Relaxed crystal structures

Rb2GdGaSi4O12 (C2/c), relaxed in r2SCAN:
{"group": "C2/c", "cell": {"a": 26.993, "b": 7.324, "c": 14.931, "beta": 123.26}, "sites": [["Rb", "8f", 0.0354, 0.2351, 0.4545], ["Rb", "8f", 0.1916, 0.0049, 0.9658], ["Gd", "8f", 0.2309, 0.2179, 0.7505], ["Ga", "8f", 0.0697, 0.1992, 0.7258], ["Si", "8f", 0.0621, 0.2709, 0.9221], ["Si", "8f", 0.1194, 0.1416, 0.1606], ["Si", "8f", 0.1622, 0.4756, 0.2959], ["Si", "8f", 0.1673, 0.4706, 0.5081], ["O", "8f", 0.0056, 0.3252, 0.6207], ["O", "8f", 0.0672, 0.1383, 0.8412], ["O", "8f", 0.073, 0.0103, 0.1652], ["O", "8f", 0.0923, 0.155, 0.0325], ["O", "8f", 0.0972, 0.4617, 0.9415], ["O", "8f", 0.1125, 0.3439, 0.2007], ["O", "8f", 0.1407, 0.3121, 0.772], ["O", "8f", 0.172, 0.2935, 0.5752], ["O", "8f", 0.1761, 0.4034, 0.4109], ["O", "8f", 0.1874, 0.0778, 0.2266], ["O", "8f", 0.2118, 0.3649, 0.0736], ["O", "8f", 0.2224, 0.4794, 0.2983]]}

RbGa11O17 (P63/mmc), relaxed in r2SCAN:
{"group": "P6_3/mmc", "cell": {"a": 5.837, "c": 23.648}, "sites": [["Rb", "2d", "2/3", "1/3", 0.25], ["Ga", "12k", 0.8326, 0.6652, 0.1058], ["Ga", "4f", "1/3", "2/3", 0.0244], ["Ga", "4f", "1/3", "2/3", 0.1748], ["Ga", "2a", 0, 0, 0], ["O", "12k", 0.1572, 0.3144, 0.0498], ["O", "12k", 0.5036, 0.0072, 0.1452], ["O", "4f", "2/3", "1/3", 0.0555], ["O", "4e", 0, 0, 0.1411], ["O", "2c", "1/3", "2/3", 0.25]]}

GaO (P21/m), relaxed in r2SCAN:
{"group": "P2_1/m", "cell": {"a": 11.354, "b": 3.045, "c": 5.876, "beta": 107.03}, "sites": [["Ga", "2e", 0.0993, 0.25, 0.1983], ["Ga", "2e", 0.1742, 0.75, 0.7266], ["Ga", "2e", 0.3725, 0.75, 0.3779], ["Ga", "2e", 0.448, 0.25, 0.8068], ["O", "2e", 0.0955, 0.75, 0.4042], ["O", "2e", 0.0826, 0.75, 0.9422], ["O", "2e", 0.2727, 0.25, 0.7806], ["O", "2e", 0.2743, 0.25, 0.2629]]}

Ga5O6 (P21/m), relaxed in r2SCAN:
{"group": "P2_1/m", "cell": {"a": 16.07, "b": 2.994, "c": 5.736, "beta": 105.53}, "sites": [["Ga", "2e", 0.0723, 0.25, 0.1917], ["Ga", "2e", 0.1239, 0.75, 0.7185], ["Ga", "2e", 0.2681, 0.75, 0.3241], ["Ga", "2e", 0.3159, 0.25, 0.858], ["Ga", "2e", 0.491, 0.75, 0.2584], ["O", "2e", 0.0664, 0.75, 0.3984], ["O", "2e", 0.0596, 0.75, 0.943], ["O", "2e", 0.1922, 0.25, 0.7768], ["O", "2e", 0.1989, 0.25, 0.2676], ["O", "2e", 0.3271, 0.75, 0.6494], ["O", "2e", 0.3345, 0.75, 0.0996]]}

Ga5O6 (P2/m), relaxed in r2SCAN:
{"group": "P2/m", "cell": {"a": 14.343, "b": 3.032, "c": 5.909, "beta": 99.02}, "sites": [["Ga", "2n", 0.079, 0.5, 0.2797], ["Ga", "2m", 0.1301, 0, 0.7844], ["Ga", "2n", 0.283, 0.5, 0.1246], ["Ga", "2m", 0.3349, 0, 0.6183], ["Ga", "2n", 0.4639, 0.5, 0.1736], ["O", "2m", 0.0058, 0, 0.2435], ["O", "2n", 0.1362, 0.5, 0.5814], ["O", "2n", 0.1438, 0.5, 0.0263], ["O", "2m", 0.2674, 0, 0.3286], ["O", "2m", 0.2736, 0, 0.8728], ["O", "2n", 0.4121, 0.5, 0.6301]]}

Ga16O23 (R-3m), relaxed in r2SCAN:
{"group": "R-3m", "cell": {"a": 5.805, "c": 84.122}, "sites": [["Ga", "6c", 0, 0, 0.3974], ["Ga", "3a", 0, 0, 0], ["Ga", "6c", 0, 0, 0.6741], ["Ga", "18h", 0.1679, 0.8321, 0.0296], ["Ga", "6c", 0, 0, 0.7181], ["Ga", "6c", 0, 0, 0.0675], ["Ga", "6c", 0, 0, 0.7491], ["Ga", "18h", 0.1647, 0.8353, 0.1073], ["Ga", "6c", 0, 0, 0.7826], ["Ga", "6c", 0, 0, 0.1371], ["Ga", "6c", 0, 0, 0.4768], ["Ga", "9d", 0.5, 0, 0.5], ["O", "18h", 0.8449, 0.1551, 0.0142], ["O", "6c", 0, 0, 0.3482], ["O", "6c", 0, 0, 0.0408], ["O", "18h", 0.4968, 0.5032, 0.0404], ["O", "18h", 0.8173, 0.1827, 0.0681], ["O", "6c", 0, 0, 0.0957], ["O", "18h", 0.5142, 0.4858, 0.0987], ["O", "6c", 0, 0, 0.4549], ["O", "18h", 0.8479, 0.1521, 0.1229], ["O", "18h", 0.1592, 0.8408, 0.1521], ["O", "6c", 0, 0, 0.8229]]}

RbGa15O23 (R-3m), no spin, relaxed in r2SCAN:
{"group": "R-3m", "cell": {"a": 5.811, "c": 84.47}, "sites": [["Rb", "6c", 0, 0, 0.4017], ["Ga", "3a", 0, 0, 0], ["Ga", "6c", 0, 0, 0.6744], ["Ga", "18h", 0.1692, 0.8308, 0.0294], ["Ga", "6c", 0, 0, 0.7175], ["Ga", "6c", 0, 0, 0.065], ["Ga", "6c", 0, 0, 0.7488], ["Ga", "18h", 0.1641, 0.8359, 0.1077], ["Ga", "6c", 0, 0, 0.7825], ["Ga", "6c", 0, 0, 0.1372], ["Ga", "6c", 0, 0, 0.4769], ["Ga", "9d", 0.5, 0, 0.5], ["O", "18h", 0.8459, 0.1541, 0.0142], ["O", "6c", 0, 0, 0.3479], ["O", "6c", 0, 0, 0.0409], ["O", "18h", 0.4992, 0.5008, 0.0398], ["O", "18h", 0.818, 0.182, 0.068], ["O", "6c", 0, 0, 0.0966], ["O", "18h", 0.513, 0.487, 0.0987], ["O", "6c", 0, 0, 0.455], ["O", "18h", 0.8468, 0.1532, 0.1232], ["O", "18h", 0.1592, 0.8408, 0.1521], ["O", "6c", 0, 0, 0.823]]}

Ga2Si9O20 (I-4), relaxed in r2SCAN:
{"group": "I-4", "cell": {"a": 11.35, "c": 7.409}, "sites": [["Ga", "2c", 0, 0.5, 0.25], ["Ga", "2a", 0, 0, 0], ["Si", "2d", 0, 0.5, 0.75], ["Si", "8g", 0.3952, 0.7987, -0.0031], ["Si", "8g", 0.1038, 0.1996, 0.26], ["O", "8g", 0.0991, 0.0852, 0.1403], ["O", "8g", 0.4699, 0.8881, 0.124], ["O", "8g", 0.882, 0.6789, 0.1413], ["O", "8g", 0.2794, 0.487, 0.1171], ["O", "8g", 0.695, 0.2819, 0.1074]]}

Ga8O11 (P21/m), relaxed in r2SCAN:
{"group": "P2_1/m", "cell": {"a": 46.552, "b": 3.041, "c": 5.821, "beta": 90.59}, "sites": [["Ga", "2e", 0.0233, 0.25, 0.1413], ["Ga", "2e", 0.0406, 0.75, 0.628], ["Ga", "2e", 0.087, 0.75, 0.1304], ["Ga", "2e", 0.1043, 0.25, 0.617], ["Ga", "2e", 0.1509, 0.75, 0.8996], ["Ga", "2e", 0.1682, 0.25, 0.3863], ["Ga", "2e", 0.2146, 0.25, 0.8886], ["Ga", "2e", 0.2319, 0.75, 0.3753], ["Ga", "2e", 0.2786, 0.25, 0.6579], ["Ga", "2e", 0.2959, 0.75, 0.1447], ["Ga", "2e", 0.3422, 0.75, 0.6464], ["Ga", "2e", 0.3596, 0.25, 0.1324], ["Ga", "2e", 0.4062, 0.75, 0.4174], ["Ga", "2e", 0.4239, 0.25, 0.9068], ["Ga", "2e", 0.4701, 0.25, 0.4513], ["Ga", "2e", 0.4878, 0.75, 0.8351], ["O", "2e", 0.0219, 0.75, 0.3491], ["O", "2e", 0.0196, 0.75, 0.8995], ["O", "2e", 0.0628, 0.25, 0.6371], ["O", "2e", 0.0648, 0.25, 0.1212], ["O", "2e", 0.1057, 0.75, 0.4093], ["O", "2e", 0.108, 0.75, 0.8588], ["O", "2e", 0.1495, 0.25, 0.1074], ["O", "2e", 0.1472, 0.25, 0.6578], ["O", "2e", 0.1904, 0.75, 0.3955], ["O", "2e", 0.1924, 0.75, 0.8795], ["O", "2e", 0.2334, 0.25, 0.1675], ["O", "2e", 0.2357, 0.25, 0.6172], ["O", "2e", 0.2772, 0.75, 0.8657], ["O", "2e", 0.2748, 0.75, 0.416], ["O", "2e", 0.3181, 0.25, 0.1543], ["O", "2e", 0.32, 0.25, 0.6371], ["O", "2e", 0.3608, 0.75, 0.9256], ["O", "2e", 0.3635, 0.75, 0.376], ["O", "2e", 0.4052, 0.25, 0.6272], ["O", "2e", 0.4024, 0.25, 0.1728], ["O", "2e", 0.4469, 0.75, 0.9065], ["O", "2e", 0.4472, 0.75, 0.3875]]}

GaO (P21/m), relaxed in HSE06:
{"group": "P2_1/m", "cell": {"a": 11.364, "b": 3.055, "c": 5.892, "beta": 107.1}, "sites": [["Ga", "2e", 0.1001, 0.25, 0.1973], ["Ga", "2e", 0.173, 0.75, 0.7255], ["Ga", "2e", 0.372, 0.75, 0.3825], ["Ga", "2e", 0.4456, 0.25, 0.8071], ["O", "2e", 0.0968, 0.75, 0.4028], ["O", "2e", 0.0819, 0.75, 0.9411], ["O", "2e", 0.2705, 0.25, 0.7798], ["O", "2e", 0.2754, 0.25, 0.2624]]}

Ga3O2 (P-3m1), relaxed in r2SCAN:
{"group": "P-3m1", "cell": {"a": 2.932, "c": 8.851}, "sites": [["Ga", "1a", 0, 0, 0], ["Ga", "2d", "1/3", "2/3", 0.3468], ["O", "2d", "1/3", "2/3", 0.1161]]}

Ga5O6 (C2/m), relaxed in r2SCAN:
{"group": "C2/m", "cell": {"a": 14.781, "b": 3.017, "c": 13.412, "beta": 120.19}, "sites": [["Ga", "4i", 0.1377, 0, 0.0456], ["Ga", "4i", 0.5515, 0, 0.2045], ["Ga", "4i", 0.8637, 0, 0.1987], ["Ga", "4i", 0.2807, 0, 0.3636], ["Ga", "4i", 0.553, 0, 0.4504], ["O", "4i", 0.2803, 0, 0.1095], ["O", "4i", 0.9455, 0, 0.1155], ["O", "4i", 0.6017, 0, 0.0958], ["O", "4i", 0.1362, 0, 0.2944], ["O", "4i", 0.471, 0, 0.2902], ["O", "4i", 0.8101, 0, 0.3025]]}

GaO (C2/m), relaxed in r2SCAN:
{"group": "C2/m", "cell": {"a": 14.739, "b": 3.002, "c": 16.209, "beta": 122.96}, "sites": [["Ga", "4i", 0.1418, 0, 0.039], ["Ga", "4i", 0.5606, 0, 0.1713], ["Ga", "4i", 0.8778, 0, 0.1748], ["Ga", "4i", 0.3011, 0, 0.3163], ["Ga", "4i", 0.5975, 0, 0.3835], ["Ga", "4i", 0.9019, 0, 0.4813], ["O", "4i", 0.2885, 0, 0.0979], ["O", "4i", 0.9506, 0, 0.0977], ["O", "4i", 0.608, 0, 0.0816], ["O", "4i", 0.1508, 0, 0.2482], ["O", "4i", 0.4884, 0, 0.2483], ["O", "4i", 0.8375, 0, 0.2699]]}

Ga8O11 (P21/m), relaxed in r2SCAN:
{"group": "P2_1/m", "cell": {"a": 12.502, "b": 5.919, "c": 5.77, "beta": 103.13}, "sites": [["Ga", "2e", 0.0887, 0.25, 0.7886], ["Ga", "2e", 0.0853, 0.75, 0.7953], ["Ga", "2e", 0.347, 0.25, 0.6819], ["Ga", "2e", 0.3289, 0.75, 0.6805], ["Ga", "4f", 0.4197, 0.4668, 0.2141], ["Ga", "4f", 0.8389, 0.5013, 0.6874], ["O", "2e", 0.1653, 0.25, 0.1008], ["O", "2e", 0.1641, 0.75, 0.1038], ["O", "2e", 0.175, 0.25, 0.5646], ["O", "2e", 0.1703, 0.75, 0.5667], ["O", "2e", 0.4939, 0.75, 0.2749], ["O", "4f", 0.652, 0.4963, 0.1073], ["O", "4f", 0.6737, 0.4955, 0.5629], ["O", "4f", 1.0007, 0.5014, 0.258]]}

Ga8O11 (C2/m), relaxed in r2SCAN:
{"group": "C2/m", "cell": {"a": 94.142, "b": 3.032, "c": 5.808, "beta": 89.78}, "sites": [["Ga", "4i", 0.2616, 0, 0.1388], ["Ga", "4i", 0.7702, 0, 0.6238], ["Ga", "4i", 0.7931, 0, 0.1208], ["Ga", "4i", 0.3017, 0, 0.6058], ["Ga", "4i", 0.8248, 0, 0.8834], ["Ga", "4i", 0.3335, 0, 0.3683], ["Ga", "4i", 0.3564, 0, 0.8653], ["Ga", "4i", 0.865, 0, 0.3501], ["Ga", "4i", 0.3881, 0, 0.6281], ["Ga", "4i", 0.8968, 0, 0.1132], ["Ga", "4i", 0.9196, 0, 0.6093], ["Ga", "4i", 0.4284, 0, 0.0926], ["Ga", "4i", 0.9514, 0, 0.3754], ["Ga", "4i", 0.4607, 0, 0.8645], ["Ga", "4i", 0.4827, 0, 0.4088], ["Ga", "4i", 0.993, 0, 0.7843], ["O", "4i", 0.7608, 0, 0.3472], ["O", "4i", 0.7597, 0, 0.8973], ["O", "4i", 0.2812, 0, 0.6304], ["O", "4i", 0.2821, 0, 0.1142], ["O", "4i", 0.8024, 0, 0.3973], ["O", "4i", 0.8036, 0, 0.8473], ["O", "4i", 0.3241, 0, 0.0918], ["O", "4i", 0.323, 0, 0.6418], ["O", "4i", 0.8445, 0, 0.375], ["O", "4i", 0.8454, 0, 0.8587], ["O", "4i", 0.3657, 0, 0.1418], ["O", "4i", 0.3669, 0, 0.5919], ["O", "4i", 0.8875, 0, 0.8367], ["O", "4i", 0.8863, 0, 0.3863], ["O", "4i", 0.4079, 0, 0.1205], ["O", "4i", 0.4086, 0, 0.6024], ["O", "4i", 0.9289, 0, 0.886], ["O", "4i", 0.9303, 0, 0.3379], ["O", "4i", 0.4512, 0, 0.5866], ["O", "4i", 0.4495, 0, 0.1288], ["O", "4i", 0.9722, 0, 0.8586], ["O", "4i", 0.9715, 0, 0.3341]]}
